Relaxed structures: amorphous SiO2/HfO2 with an oxide layer of 50% Ba and 50% Ho

Each slab has the added oxide between SiO2 below and HfO2 above. Learned potentials melted, quenched and relaxed it. DFT then relaxed only its middle, for up to 12 steps.

A slab (Ba4Hf24Ho4O106Si24), relaxed in r2SCAN:
162
Lattice="10.5 0 0 0 10.5 0 0 0 29" pbc="T T F"
O 2.17 0.05 5.045
O 9.89 1.242 5.005
O 4.675 0.869 5.07
O 7.197 1.579 5.247
O 4.207 8.718 5.407
O 5.341 3.475 5.526
Si 0.76 0.581 5.698
Si 3.661 10.243 5.675
Si 5.706 1.906 5.79
O 4.379 6.017 5.784
O 2.787 3.875 5.887
Si 8.631 1.666 5.998
Si 4.265 4.461 6.239
Si 4.683 7.5 6.397
O 0.191 9.733 6.404
O 1.183 1.843 6.623
O 8.65 3.185 6.587
O 0.354 4.46 6.555
O 6.298 7.531 6.659
Si 1.56 3.396 6.834
O 8.454 5.859 6.962
O 8.646 0.603 7.24
Si 9.352 4.511 7.191
O 3.704 10.429 7.3
O 5.608 1.663 7.407
Si 7.62 7.162 7.546
O 8.622 8.437 7.543
Si 9.533 9.768 7.547
O 3.813 7.754 7.753
O 4.452 4.374 7.864
Si 4.726 0.668 8.33
O 2.054 3.38 8.38
O 9.582 4.357 8.787
Si 3.584 3.417 8.92
O 7.521 6.384 9.029
O 10.207 9.847 8.995
O 3.955 1.854 9.158
Si 3.711 7.832 9.362
O 5.462 10.31 9.469
O 2.892 9.206 9.727
Si 8.652 5.387 9.775
O 2.832 6.559 9.868
O 5.146 7.778 10.095
O 3.746 4.09 10.372
O 9.564 6.423 10.626
Si 10.088 10.068 10.579
O 8.688 0.311 10.866
O 1.037 0.198 11.016
O 8.018 4.444 10.951
Si 3.349 5.533 10.999
Si 5.254 0.037 11.071
Si 2.442 9.872 11.144
O 6.273 1.204 11.55
O 7.336 7.532 11.5
O 9.961 8.723 11.463
O 3.701 0.445 11.551
O 4.699 6.081 11.732
Si 5.69 7.538 11.71
Si 8.944 7.441 11.758
O 5.413 9.23 12.047
Si 7.837 0.943 12.108
O 2.187 5.22 12.056
O 8.666 2.313 12.336
O 2.435 8.777 12.293
Si 8.662 3.942 12.383
O 10.227 4.348 12.575
Si 1.168 4.71 13.219
O 9.31 7.238 13.296
O 5.761 7.218 13.45
O 7.662 0.206 13.49
O 7.752 4.259 13.645
Ba 5.286 4.235 13.659
Ho 0.842 8.204 13.693
O 1.798 3.392 13.94
Ho 4.094 10.364 13.954
O 1.121 5.966 14.245
O 2.317 9.833 14.678
O 10.181 9.837 14.687
Si 4.932 7.393 14.808
O 3.34 7.237 14.862
Ba 7.992 8.682 15.139
Ba 8.598 2.153 15.179
O 3.998 1.682 15.257
O 5.172 8.96 15.295
O 3.509 4.726 15.719
Hf 2.408 2.991 15.794
O 5.636 6.469 15.97
Hf 2.024 6.247 16.137
O 0.753 7.867 16.145
Hf 1.014 10.071 16.113
O 5.992 3.508 16.218
O 6.9 0.634 16.431
O 0.988 1.619 16.415
O 0.957 4.48 16.47
Hf 5.368 1.63 16.993
Hf 5.054 4.878 17.249
Ho 4.713 8.442 17.474
O 3.673 3.138 17.7
O 3.617 6.53 17.706
O 2.23 9.343 17.688
O 9.976 10.008 17.681
O 8.943 3.294 17.78
O 9.138 6.647 17.854
O 4.521 0.019 18.027
Hf 10.239 4.848 18.084
O 1.167 6.368 18.322
Ho 10.353 1.604 18.417
O 6.546 7.924 18.438
Hf 0.062 8.219 18.435
O 6.28 2.232 18.727
O 6.552 5.051 18.777
O 0.921 3.607 19.065
Ba 7.121 10.286 19.278
O 1.616 1.194 19.406
Hf 7.783 6.7 19.363
Hf 2.894 10.181 19.446
Hf 7.702 3.308 19.465
Hf 2.775 2.999 19.554
Hf 2.715 6.801 19.576
O 9.037 4.969 19.925
O 9.08 8.269 19.899
O 1.402 8.434 19.889
O 4.011 8.368 19.869
O 8.878 1.642 19.961
O 3.568 4.926 19.968
O 3.958 1.425 20.096
O 2.633 3.18 21.642
O 7.884 3.174 21.638
O 2.626 6.69 21.646
O 7.878 6.684 21.639
O 2.624 10.187 21.643
O 7.874 10.185 21.637
O 5.161 3.182 21.83
O 10.411 3.182 21.83
O 5.153 6.685 21.84
O 10.404 6.684 21.837
O 5.152 10.183 21.839
O 10.402 10.185 21.837
Hf 4.04 1.434 22.125
Hf 9.29 1.434 22.122
Hf 4.044 4.931 22.127
Hf 9.295 4.93 22.121
Hf 4.037 8.435 22.131
Hf 9.289 8.435 22.123
Hf 1.377 3.182 23.225
Hf 6.628 3.179 23.221
Hf 1.375 6.684 23.228
Hf 6.628 6.682 23.224
Hf 1.373 10.185 23.227
Hf 6.625 10.183 23.223
O 2.668 1.434 23.6
O 7.918 1.429 23.596
O 2.672 4.933 23.596
O 7.922 4.928 23.59
O 2.666 8.439 23.603
O 7.918 8.434 23.594
O 0.225 1.437 23.652
O 5.478 1.435 23.651
O 0.231 4.931 23.651
O 5.483 4.93 23.651
O 0.226 8.434 23.651
O 5.478 8.433 23.654

A slab (Ba4Hf24Ho4O106Si24), relaxed in r2SCAN:
162
Lattice="10.5 0 0 0 10.5 0 0 0 29" pbc="T T F"
O 2.688 8.373 5.105
O 5.634 8.903 5.145
O 8.114 7.74 5.202
O 8.917 5.226 5.438
O 0.233 7.231 5.427
O 9.83 2.774 5.65
O 2.514 5.866 5.775
Si 4.132 8.754 5.807
O 1.936 1.716 5.926
O 7.098 3.295 5.854
Si 9.237 6.753 5.865
Si 7.04 8.724 5.949
Si 1.753 7.309 5.953
O 4.581 2.198 6.115
O 4.945 4.82 6.096
Si 8.638 3.799 6.151
O 7.721 10.191 6.168
O 3.812 10.216 6.415
O 10.269 0.332 6.521
Si 0.407 1.832 6.477
Si 5.612 3.394 6.519
Si 3.354 1.25 6.627
Si 3.883 5.871 6.67
O 4.424 7.41 6.695
Si 8.854 0.055 7.281
O 9.16 6.843 7.488
O 6.888 8.104 7.471
O 1.863 7.658 7.572
O 8.757 3.938 7.778
O 0.353 2.418 8.015
O 8.46 1.379 8.131
O 5.71 3.415 8.123
O 3.043 1.366 8.195
O 3.432 5.638 8.225
Si 8.254 7.881 8.343
O 9.001 9.326 8.325
Si 9.342 2.672 8.609
Si 2.546 6.866 8.85
Si 3.697 1.65 9.647
O 7.898 6.984 9.631
Si 5.674 3.808 9.651
O 3.514 7.771 9.749
O 1.209 6.602 9.781
O 4.837 0.49 9.879
O 4.272 3.13 10.102
O 5.891 5.362 10.115
O 9.658 2.876 10.22
O 6.842 2.884 10.277
O 2.09 9.828 10.575
O 2.527 1.782 10.783
Si 7.217 6.089 10.811
O 7.078 9.546 10.925
Si 3.046 8.601 11.058
Si 5.583 10.231 11.147
Si 0.546 7.063 11.224
O 9.733 8.127 11.168
Si 1.714 0.585 11.537
O 7.944 4.832 11.539
O 0.105 0.867 11.559
O 4.491 9.047 11.66
Si 9.879 2.331 11.78
Si 7.234 3.357 11.776
Si 8.211 8.564 11.791
O 7.199 7.231 11.978
O 1.941 7.773 11.969
O 0.267 5.86 12.189
O 5.565 0.737 12.38
O 8.354 2.339 12.36
O 5.951 3.475 12.72
Ho 4.016 2.249 12.877
O 2.379 0.531 12.981
O 0.23 2.954 13.053
O 8.447 9.221 13.212
O 2.896 3.967 13.744
Ho 1.564 5.889 13.929
Ba 6.084 9.361 14.171
Ba 0.388 9.614 14.272
O 3.233 7.215 14.539
Si 10.498 2.991 14.738
Ba 7.118 3.479 15.049
O 0.2 7.202 14.994
O 4.291 1.912 15.079
O 9.312 1.979 15.092
O 10.11 4.537 15.117
O 6.816 0.916 15.65
Hf 3.255 3.545 15.623
O 1.305 2.546 15.67
O 4.848 4.833 15.826
Hf 4.058 6.596 16.132
O 2.162 5.224 16.173
O 5.614 7.904 16.29
Hf 9.685 6.271 16.365
O 0.277 0.154 16.562
Ho 8.658 0.804 16.829
Ho 5.158 0.991 16.938
O 7.78 5.61 16.913
O 8.873 8.073 16.974
O 2.941 0.084 17.636
Hf 1.291 1.422 17.659
Hf 7.051 7.833 17.696
O 8.196 2.793 17.8
O 2.908 3.031 17.754
O 6.933 9.972 17.752
O 5.519 2.902 17.874
O 0.219 6.194 18.045
O 3.256 6.489 18.034
Hf 1.713 4.907 18.175
Hf 6.819 4.433 18.406
O 0.437 3.353 18.52
O 6.059 6.362 18.594
O 10.176 0.941 18.852
O 5.002 0.871 19.365
O 5.037 8.639 19.371
Ba 10.317 8.586 19.37
Hf 9.261 2.675 19.489
Hf 4.087 2.892 19.478
Hf 3.421 9.95 19.489
Hf 4.358 6.521 19.646
Hf 6.607 10.102 19.694
O 5.196 4.535 19.804
O 7.705 8.386 19.805
O 8.036 4.38 19.938
O 2.539 1.278 19.997
O 2.692 4.707 19.955
O 2.512 8.234 20.043
O 7.782 1.182 20.069
O 3.907 2.944 21.664
O 9.158 2.936 21.666
O 3.913 6.436 21.664
O 9.162 6.439 21.663
O 3.912 9.934 21.666
O 9.161 9.936 21.665
O 1.382 2.937 21.861
O 6.632 2.938 21.86
O 1.388 6.439 21.855
O 6.637 6.439 21.863
O 1.385 9.938 21.861
O 6.635 9.937 21.857
Hf 7.749 1.188 22.15
Hf 2.501 4.689 22.148
Hf 7.749 4.688 22.149
Hf 2.504 8.189 22.149
Hf 2.498 1.188 22.15
Hf 7.754 8.188 22.151
Hf 5.162 2.938 23.247
Hf 10.412 2.936 23.249
Hf 5.166 6.437 23.249
Hf 10.419 6.437 23.245
Hf 5.169 9.936 23.248
Hf 10.416 9.935 23.249
O 3.872 1.193 23.618
O 9.121 1.188 23.622
O 3.869 4.691 23.624
O 9.122 4.691 23.62
O 3.877 8.187 23.623
O 9.128 8.189 23.623
O 1.062 1.186 23.677
O 6.312 1.186 23.673
O 1.062 4.688 23.671
O 6.311 4.686 23.674
O 1.069 8.186 23.672
O 6.318 8.189 23.675

A slab (Ba4Hf24Ho4O106Si24), relaxed in r2SCAN:
162
Lattice="10.5 0 0 0 10.5 0 0 0 30" pbc="T T F"
O 8.064 9.692 5.455
O 6.904 7.275 5.696
O 8.141 2.042 5.896
O 1.685 6.778 5.966
O 9.667 7.594 5.971
O 1.143 9.414 5.96
O 4.306 6.373 6.093
Si 8.178 8.204 6.16
O 1.596 1.596 6.274
O 2.412 4.269 6.334
Si 8.206 0.493 6.45
Si 0.683 7.931 6.494
O 10.346 3.455 6.649
Si 2.838 5.842 6.62
Si 5.647 7.048 6.748
Si 0.858 0.258 6.842
Si 1.409 3.101 6.907
O 9.749 0.4 6.964
Si 8.802 3.103 6.973
O 8.108 4.556 7.148
O 6.993 0.261 7.545
O 5.395 8.51 7.478
O 7.948 8.412 7.781
O 6.148 6.028 7.897
O 0.767 7.976 8.124
O 2.857 6.079 8.214
Si 6.639 9.309 8.213
O 8.52 2.298 8.369
O 1.36 10.481 8.365
O 1.627 2.932 8.494
Si 7.375 5.182 8.465
Si 0.899 9.18 9.215
O 8.69 5.772 9.268
O 6.852 3.969 9.399
Si 7.641 2.588 9.728
Si 2.356 5.896 9.741
O 6.922 9.285 9.787
O 0.8 6.271 9.989
Si 1.538 3.242 10.057
O 6.551 1.489 10.224
O 2.124 8.861 10.156
O 10.182 9.515 10.214
O 2.673 4.394 10.289
Si 9.883 5.477 10.349
O 0.111 3.948 10.361
O 4.656 8.855 10.37
O 3.302 6.675 10.807
O 8.484 2.931 11.049
Si 3.327 8.29 10.977
O 1.939 2.074 11.107
Si 6.125 8.799 11.113
Si 6.008 1.154 11.74
O 4.524 1.815 11.826
O 9.377 5.815 11.803
O 6.3 7.375 11.8
Si 9.79 9.739 11.802
O 9.417 0.795 12.06
O 6.022 10.097 12.103
O 8.605 8.816 12.233
Si 2.997 1.98 12.387
Ba 5.049 5.041 12.354
Si 8.61 2.13 12.471
O 3.143 8.655 12.524
O 0.63 9.454 12.742
O 6.997 1.871 12.829
O 2.609 0.654 13.266
O 2.937 3.289 13.292
Ba 0.566 4.623 13.289
Ho 8.044 7.046 13.31
Si 2.108 9.618 13.295
O 9.262 2.951 13.65
O 6.734 5.402 14.152
O 9.864 6.543 14.423
O 3.957 6.57 14.41
O 2.345 8.991 14.83
O 7.197 8.022 15.16
Si 2.977 7.435 15.313
O 1.645 6.591 15.64
Ho 5.811 6.458 15.734
Ba 7.784 3.201 15.887
Si 10.491 6.515 15.884
Ba 2.894 3.019 16.016
O 1.423 0.92 16.422
O 8.772 0.898 16.508
O 10.301 4.993 16.489
O 4.238 0.835 16.617
O 3.847 8.028 16.565
Ho 8.06 9.403 16.572
O 5.323 4.521 16.691
Hf 2.717 10.051 16.729
O 9.92 7.729 16.79
Ho 10.293 1.04 18.072
O 6.575 6.815 18.134
O 1.24 2.945 18.273
O 1.311 9.516 18.276
O 6.435 9.777 18.25
O 6.394 2.587 18.367
O 3.864 2.809 18.404
O 9.163 9.563 18.44
Hf 0.053 4.579 18.509
O 1.253 6.343 18.49
O 3.828 9.765 18.5
Hf 4.989 1.038 18.588
O 9.038 3.257 18.623
Hf 5.085 4.391 18.639
O 4.092 6.206 18.578
Hf 4.941 8.047 18.733
Hf 10.289 7.902 18.88
O 9.215 6.035 19.033
Hf 7.647 2.605 19.929
Hf 7.52 6.5 19.923
Hf 7.723 9.837 19.943
O 8.815 1.017 19.98
Hf 2.398 2.743 19.957
Hf 2.558 6.22 20.008
Hf 2.37 9.819 20.021
O 3.601 1.048 20.124
O 3.594 4.449 20.244
O 6.575 4.592 20.2
O 3.539 8.03 20.224
O 1.084 1.016 20.35
O 8.751 8.086 20.32
O 6.277 0.977 20.384
O 0.987 4.513 20.406
O 6.191 8.092 20.394
O 1.025 8.096 20.475
O 2.165 2.796 22.075
O 7.42 2.793 22.083
O 2.169 6.292 22.075
O 7.42 6.287 22.079
O 2.165 9.79 22.074
O 7.414 9.796 22.081
O 4.89 2.792 22.268
O 10.141 2.797 22.279
O 4.893 6.293 22.276
O 10.141 6.296 22.271
O 4.889 9.795 22.276
O 10.135 9.793 22.266
Hf 0.75 1.043 22.555
Hf 6.005 1.045 22.566
Hf 0.756 4.547 22.56
Hf 6.007 4.542 22.562
Hf 0.754 8.046 22.556
Hf 6.003 8.044 22.563
Hf 3.417 2.792 23.659
Hf 8.668 2.794 23.669
Hf 3.417 6.292 23.662
Hf 8.67 6.293 23.664
Hf 3.414 9.792 23.661
Hf 8.668 9.792 23.663
O 2.118 1.043 24.027
O 7.371 1.047 24.042
O 2.119 4.548 24.037
O 7.372 4.543 24.041
O 2.122 8.045 24.031
O 7.374 8.042 24.033
O 4.559 1.047 24.087
O 9.813 1.038 24.083
O 4.561 4.538 24.082
O 9.815 4.548 24.087
O 4.563 8.042 24.087
O 9.816 8.045 24.084

A slab (Ba4Hf24Ho4O106Si24), relaxed in r2SCAN:
162
Lattice="10.5 0 0 0 10.5 0 0 0 30" pbc="T T F"
O 3.106 8.949 5.437
O 0.48 10.253 5.466
O 5.95 8.423 5.588
O 4.925 0.256 5.918
O 8.492 9.428 6.025
Si 4.584 9.181 6.115
O 8.967 1.576 6.167
Si 1.683 9.349 6.16
Si 9.61 0.079 6.345
O 7.892 6.78 6.263
Si 7.364 8.308 6.433
O 0.907 7.991 6.554
O 6.48 2.259 6.681
O 8.209 4.13 6.857
O 10.202 5.732 6.976
Si 5.309 1.259 7.122
Si 8.014 2.541 7.089
Si 8.597 5.654 7.207
O 3.987 2.076 7.49
O 2.145 10.183 7.472
Si 0.682 6.831 7.632
O 4.511 8.769 7.709
O 10.131 0.107 7.902
O 2.105 6.207 8.004
O 7.072 8.589 8.016
O 5.833 0.377 8.385
Si 1.116 0.447 8.465
O 1.533 2.036 8.45
O 8.243 2.182 8.661
Si 3.064 2.583 8.688
Si 5.747 9.278 8.655
O 3.358 4.165 8.756
O 8.265 6.064 8.757
O 0.012 7.313 9.037
Si 2.675 5.5 9.323
Si 9.142 6.953 9.811
O 1.157 10.42 9.977
O 1.318 4.94 10.091
Si 8.29 1.823 10.248
O 3.584 2.038 10.185
O 5.855 9.042 10.223
O 8.391 8.227 10.343
O 9.944 2.08 10.484
O 3.539 6.248 10.482
O 7.952 0.241 10.589
O 1.924 8.19 11.003
Si 7.333 9.288 10.986
O 7.417 2.798 11.105
O 9.629 6.103 11.115
Si 1.646 9.722 11.32
Si 0.505 5.336 11.43
Si 3.226 1.543 11.695
Si 2.803 7.053 11.763
O 3.03 10.433 11.799
Si 0.128 2.475 11.865
Ba 5.828 4.404 11.915
O 1.747 2.177 12.047
O 0.058 4.04 12.288
O 1.607 6.089 12.371
O 7.045 8.854 12.468
O 0.626 9.875 12.588
O 4.357 1.869 12.816
O 3.777 7.679 12.82
O 9.79 1.682 12.989
Si 10.217 0.274 13.625
Ho 5.752 7.771 13.772
O 6.425 0.511 13.922
O 4.005 4.68 13.864
O 6.538 5.887 13.887
O 8.953 9.853 14.012
Si 5.404 1.76 14.143
O 6.124 3.151 14.324
Ba 1.83 4.193 14.686
Si 7.576 10.288 14.827
O 0.589 0.692 14.922
Ba 2.441 9.346 14.983
Hf 5.332 4.917 15.309
O 4.531 1.279 15.479
O 1.27 6.817 15.493
O 6.963 8.911 15.47
O 4.669 7.012 15.579
O 8.162 0.842 15.913
Ba 9.279 7.119 16.015
O 3.513 4.805 16.553
Hf 9.956 0.874 16.727
O 6.846 5.82 16.785
Ho 2.762 6.785 16.914
O 0.059 9.425 16.857
Si 4.635 1.888 17.032
O 5.608 3.211 17.011
O 3.809 8.848 17.133
Ho 5.91 7.784 17.189
O 10.488 2.747 17.308
O 3.174 2.389 17.452
O 5.045 0.782 18.215
O 9.211 0.318 18.532
Hf 3.477 4.126 18.529
Ho 6.762 4.431 18.516
O 1.704 5.41 18.509
O 4.809 5.921 18.538
O 8.846 7.862 18.608
O 1.791 8.03 18.628
O 8.971 5.037 18.703
O 1.704 0.094 18.758
Hf 0.193 3.951 18.915
Hf 10.496 9.167 18.919
Hf 3.469 9.412 19.001
O 5.432 8.498 19.241
O 7.318 2.472 19.556
O 2.042 3.158 19.633
O 4.933 3.325 19.681
Hf 5.489 1.489 20.119
Hf 8.932 6.529 20.112
Hf 8.674 1.214 20.229
O 10.241 2.509 20.213
Hf 1.589 1.364 20.277
Hf 1.75 6.702 20.255
Hf 5.021 6.851 20.304
O 6.954 5.865 20.469
O 0.033 7.817 20.495
O 3.582 0.464 20.576
O 3.33 8.055 20.561
O 10.488 0.005 20.73
O 0.087 5.309 20.69
O 3.432 5.467 20.707
O 6.977 0.181 20.76
O 1.743 1.342 22.361
O 5.244 1.342 22.364
O 8.745 1.343 22.364
O 1.746 6.594 22.37
O 5.244 6.59 22.367
O 8.748 6.594 22.367
O 1.748 4.066 22.559
O 5.247 4.063 22.561
O 8.748 4.067 22.564
O 1.748 9.315 22.562
O 5.248 9.313 22.559
O 8.746 9.315 22.561
Hf 3.498 5.18 22.85
Hf 6.997 5.178 22.849
Hf 3.498 10.427 22.844
Hf 6.998 10.429 22.848
Hf 10.496 10.43 22.845
Hf 10.497 5.181 22.852
Hf 1.747 2.591 23.947
Hf 5.246 2.591 23.95
Hf 8.747 2.591 23.95
Hf 1.746 7.844 23.955
Hf 5.247 7.842 23.951
Hf 8.746 7.843 23.952
O 3.496 1.296 24.315
O 6.997 1.295 24.322
O 10.496 1.296 24.317
O 3.498 6.546 24.323
O 6.997 6.547 24.32
O 10.496 6.548 24.326
O -0.001 3.737 24.374
O 3.497 3.737 24.375
O 6.995 3.737 24.376
O 3.498 8.989 24.375
O 6.995 8.988 24.375
O 10.496 8.99 24.374

A slab (Ba4Hf24Ho4O106Si24), relaxed in r2SCAN:
162
Lattice="10.5 0 0 0 10.5 0 0 0 29" pbc="T T F"
O 5.563 3.87 5.011
O 8.309 4.967 5.025
O 2.836 3.386 5.245
O 0.028 6.51 5.285
O 0.514 9.245 5.4
O 0.252 3.848 5.508
O 1.137 1.319 5.703
Si 7.028 4.199 5.713
Si 9.777 5.136 5.747
O 6.629 0.207 5.905
O 9.182 0.542 5.924
O 7.637 2.713 5.921
Si 4.324 3.213 5.887
O 4.456 1.588 6.016
Si 1.472 2.885 5.982
Si 0.607 7.782 6.115
O 4.326 9.26 6.064
Si 0.201 0.11 6.236
Si 7.81 1.194 6.421
O 2.194 7.564 6.433
Si 5.103 0.162 6.457
O 6.644 5.121 7.008
Si 3.623 8.075 7.004
O 4.559 6.758 7.217
O 4.365 4.037 7.31
O 9.522 5.233 7.334
O 10.154 7.907 7.438
O 1.792 2.909 7.573
Si 5.218 5.362 7.776
O 0.399 10.289 7.857
O 7.838 1.337 8.023
O 5.194 0.178 8.065
O 3.38 8.829 8.429
Si 10.381 8.952 8.67
Si 9.553 4.748 8.909
Si 1.565 2.988 9.137
O 8.323 3.651 9.226
O 0.54 4.218 9.246
Si 4.401 9.872 9.191
Si 7.424 2.242 9.317
O 5.458 5.399 9.37
O 9.044 9.444 9.473
O 5.782 2.455 9.574
O 3.087 3.142 9.716
O 0.818 8.137 9.704
O 0.822 1.745 9.856
O 3.709 0.606 9.995
O 9.547 6.013 9.982
Si 4.286 2.148 10.2
O 5.375 9.117 10.197
O 7.842 1.227 10.503
Si 0.214 6.956 10.728
Si 8.594 10.307 10.785
Si 5.699 5.607 10.99
O 1.59 6.13 11.098
O 6.472 7.024 11.191
Si 0.246 1.742 11.398
O 9.94 0.302 11.574
O 4.186 5.7 11.632
Si 6.135 8.573 11.558
O 7.588 9.389 11.688
O 4.24 2.299 11.825
O 10.036 3.104 11.756
O 6.579 4.519 11.796
O 10.153 7.741 11.965
Si 2.657 5.55 12.202
Ba 2.49 8.934 12.211
O 1.625 1.46 12.284
O 2.332 3.993 12.475
Si 2.838 2.479 12.722
Ho 8.607 4.472 12.689
O 5.191 8.69 12.82
O 2.548 6.43 13.533
O 8.666 6.354 13.846
O 8.268 2.732 13.852
Ho 9.546 8.622 13.91
O 1.027 9.101 14.019
O 3.243 2.09 14.19
Ba 5.665 2.828 14.191
O 9.017 0.219 14.608
Ba 5.183 6.822 14.844
Si 8.62 1.714 15.083
Ba 1.334 0.761 15.204
Ho 1.748 6.329 15.613
O 6.88 4.656 15.685
O 10.491 4.945 15.742
O 3.409 4.824 15.897
Ho 8.579 6.093 15.904
O 9.889 2.28 15.971
O 7.326 1.888 16.087
O 3.2 8.047 16.086
O 10.264 7.832 16.217
O 7.14 7.876 16.249
Hf 6.781 3.459 17.323
Hf 0.081 3.615 17.28
O 1.838 2.523 17.441
O 4.958 2.466 17.379
Hf 3.458 3.909 17.642
O 5.175 10.212 17.584
O 1.614 10.25 17.607
O 1.59 5.105 17.703
O 8.664 4.499 17.754
O 5.327 4.916 17.81
Hf 3.422 9.019 17.763
Hf 0.042 8.814 17.944
Hf 6.773 8.845 17.903
O 8.688 9.796 17.869
O 4.889 7.811 18.449
O 1.932 7.888 18.584
O 7.078 2.045 18.93
O 10.222 2.049 18.86
O 7.261 7.163 18.972
O 10.081 7.168 18.998
Hf 5.117 1.113 19.105
Hf 1.692 1.154 19.15
Hf 8.669 0.791 19.288
Hf 5.387 6.11 19.328
O 3.419 2.255 19.41
Hf 8.667 5.753 19.381
Hf 1.482 6.14 19.36
O 3.417 5.22 19.606
O 3.41 10.218 19.634
O 6.858 10.097 19.742
O 10.462 4.779 19.814
O 10.484 10.109 19.752
O 6.921 4.783 19.852
O 1.669 0.806 21.399
O 5.174 0.804 21.398
O 8.673 0.808 21.399
O 1.679 6.057 21.413
O 5.177 6.056 21.413
O 8.68 6.061 21.419
O 1.673 3.53 21.604
O 5.176 3.529 21.601
O 8.676 3.533 21.607
O 1.678 8.777 21.596
O 5.176 8.775 21.597
O 8.677 8.779 21.605
Hf 3.426 4.645 21.893
Hf 6.926 4.647 21.898
Hf 10.427 4.647 21.9
Hf 3.427 9.893 21.879
Hf 6.925 9.892 21.883
Hf 10.428 9.895 21.881
Hf 1.673 2.055 22.987
Hf 5.174 2.055 22.986
Hf 8.673 2.055 22.988
Hf 1.679 7.31 22.994
Hf 5.177 7.308 22.995
Hf 8.679 7.312 23.001
O 3.424 0.762 23.351
O 6.923 0.76 23.355
O 10.421 0.76 23.356
O 3.424 3.203 23.416
O 6.923 3.202 23.42
O 10.424 3.201 23.422
O 3.429 6.013 23.367
O 6.927 6.013 23.373
O 10.434 6.014 23.376
O 3.428 8.458 23.415
O 6.925 8.456 23.416
O 10.431 8.458 23.415

A slab (Ba4Hf24Ho4O106Si24), relaxed in r2SCAN:
162
Lattice="10.5 0 0 0 10.5 0 0 0 30" pbc="T T F"
O 8.124 0.929 5.443
O 9.106 3.44 5.643
O 7.974 6.078 5.587
O 0.269 1.223 5.715
O 7.489 8.835 5.66
O 5.513 0.102 5.756
Si 9.298 1.867 6.081
Si 7.098 10.354 6.105
O 2.879 0.58 6.255
O 4.642 2.486 6.348
Si 7.268 7.373 6.34
Si 8.251 4.642 6.365
O 5.643 7.14 6.38
O 1.047 9.253 6.52
Si 1.318 0.357 6.635
Si 4.408 0.924 6.639
O 6.774 4.021 6.565
O 4.247 4.987 6.602
O 2.831 7.26 6.699
Si 5.257 3.793 7.034
Si 4.265 6.544 7.022
Si 1.547 7.996 7.426
O 7.22 0.104 7.716
O 9.171 1.807 7.701
O 0.276 7.023 7.708
O 9.016 5.047 7.755
O 8.074 7.434 7.774
O 4.71 0.629 8.229
O 1.049 0.831 8.172
Si 9.333 6.546 8.328
O 5.75 8.758 8.533
O 5.366 3.629 8.647
O 4.401 6.579 8.644
O 2.059 8.61 8.833
Si 6.03 10.327 8.77
Si 10.263 1.562 8.853
O 2.837 3.448 9.206
O 0.664 5.281 9.61
Si 5.194 7.637 9.577
O 0.361 2.772 9.766
O 9.372 0.696 9.933
Si 4.31 3.386 9.861
Si 1.492 3.996 9.92
O 9.028 6.715 9.92
O 6.635 0.309 10.182
Si 2.579 8.839 10.32
O 6.455 7.131 10.446
O 2.599 10.431 10.499
O 4.093 8.288 10.559
O 4.321 2.007 10.762
Si 8.144 0.158 10.858
O 4.533 4.579 10.96
Si 7.975 7.451 10.954
O 8.351 9.032 10.995
O 1.675 8.066 11.45
Si 3.244 0.994 11.528
O 1.992 4.229 11.512
Ba 9.514 4.646 11.495
Si 3.434 4.685 12.189
O 8.101 0.771 12.329
O 2.105 1.641 12.401
O 8.306 6.833 12.38
O 4.249 0.111 12.519
O 3.275 6.252 12.65
Si 2.196 7.433 12.86
O 3.879 3.702 13.372
Ba 6.096 2.045 13.457
O 0.883 6.811 13.656
O 2.712 8.708 13.727
O 0.178 4.12 13.752
Ba 9.066 8.985 13.808
Si 3.749 9.95 13.942
Ho 2.103 2.649 14.306
Si 0.724 5.46 14.611
O 5.098 9.306 14.58
O 3.239 0.681 14.844
O 0.104 1.774 15.137
O 2.07 4.898 15.243
O 7.805 2.864 15.321
Hf 9.586 3.48 15.506
O 7.509 9.688 15.62
O 9.985 5.531 15.661
Si 5.951 9.814 15.87
O 5.796 0.996 15.981
O 2.218 2.367 16.666
Hf 0.643 1.043 16.998
Ho 7.79 1.274 17.011
Ho 3.896 1.093 17.096
O 9.495 10.441 17.14
O 5.287 9.359 17.264
O 2.125 10.161 17.253
O 9.812 2.898 17.459
Ba 2.361 4.624 17.84
O 4.408 2.746 18.639
O 7.394 2.787 18.776
O 7.3 0.217 18.94
O 0.136 5.358 18.903
O 4.473 5.532 18.89
O 0.595 0.59 19.049
O 7.467 5.336 19.01
O 7.374 8.152 18.988
O 4.003 0.248 19.124
Hf 9.083 4.14 19.155
Ho 9.224 9.364 19.189
Hf 2.216 9.573 19.189
Hf 5.689 9.261 19.345
Hf 5.796 4.069 19.354
O 0.792 8.198 19.358
O 3.691 8.223 19.438
Hf 7.48 1.442 20.541
Hf 4.005 1.661 20.541
O 2.241 2.682 20.468
O 9.368 2.653 20.463
Hf 0.323 6.559 20.51
Hf 4.111 6.587 20.538
Hf 7.48 6.781 20.525
Hf 0.602 1.623 20.717
O 5.741 7.849 20.844
O 9.202 7.787 20.76
O 5.769 2.679 20.862
O 2.23 5.833 20.92
O 2.194 0.075 21.033
O 5.779 0.113 20.998
O 9.159 0.166 21.002
O 9.171 5.26 21.009
O 5.761 5.301 21.056
O 0.474 1.259 22.684
O 3.974 1.266 22.681
O 7.474 1.266 22.683
O 0.478 6.508 22.688
O 3.975 6.517 22.686
O 7.474 6.518 22.688
O 0.477 3.983 22.878
O 3.975 3.991 22.881
O 7.478 3.992 22.876
O 0.475 9.232 22.869
O 3.976 9.239 22.883
O 7.474 9.239 22.881
Hf 2.225 5.104 23.171
Hf 5.727 5.108 23.166
Hf 9.229 5.106 23.17
Hf 2.224 10.353 23.162
Hf 5.725 10.356 23.168
Hf 9.226 10.355 23.164
Hf 0.475 2.515 24.269
Hf 3.974 2.518 24.267
Hf 7.475 2.522 24.265
Hf 0.475 7.77 24.267
Hf 3.974 7.768 24.272
Hf 7.475 7.771 24.273
O 2.224 1.223 24.634
O 5.722 1.228 24.638
O 9.224 1.225 24.636
O 2.228 6.475 24.642
O 5.723 6.477 24.64
O 9.226 6.477 24.641
O 2.223 3.665 24.699
O 5.728 3.668 24.691
O 9.226 3.667 24.696
O 2.22 8.918 24.694
O 5.725 8.919 24.7
O 9.229 8.92 24.692
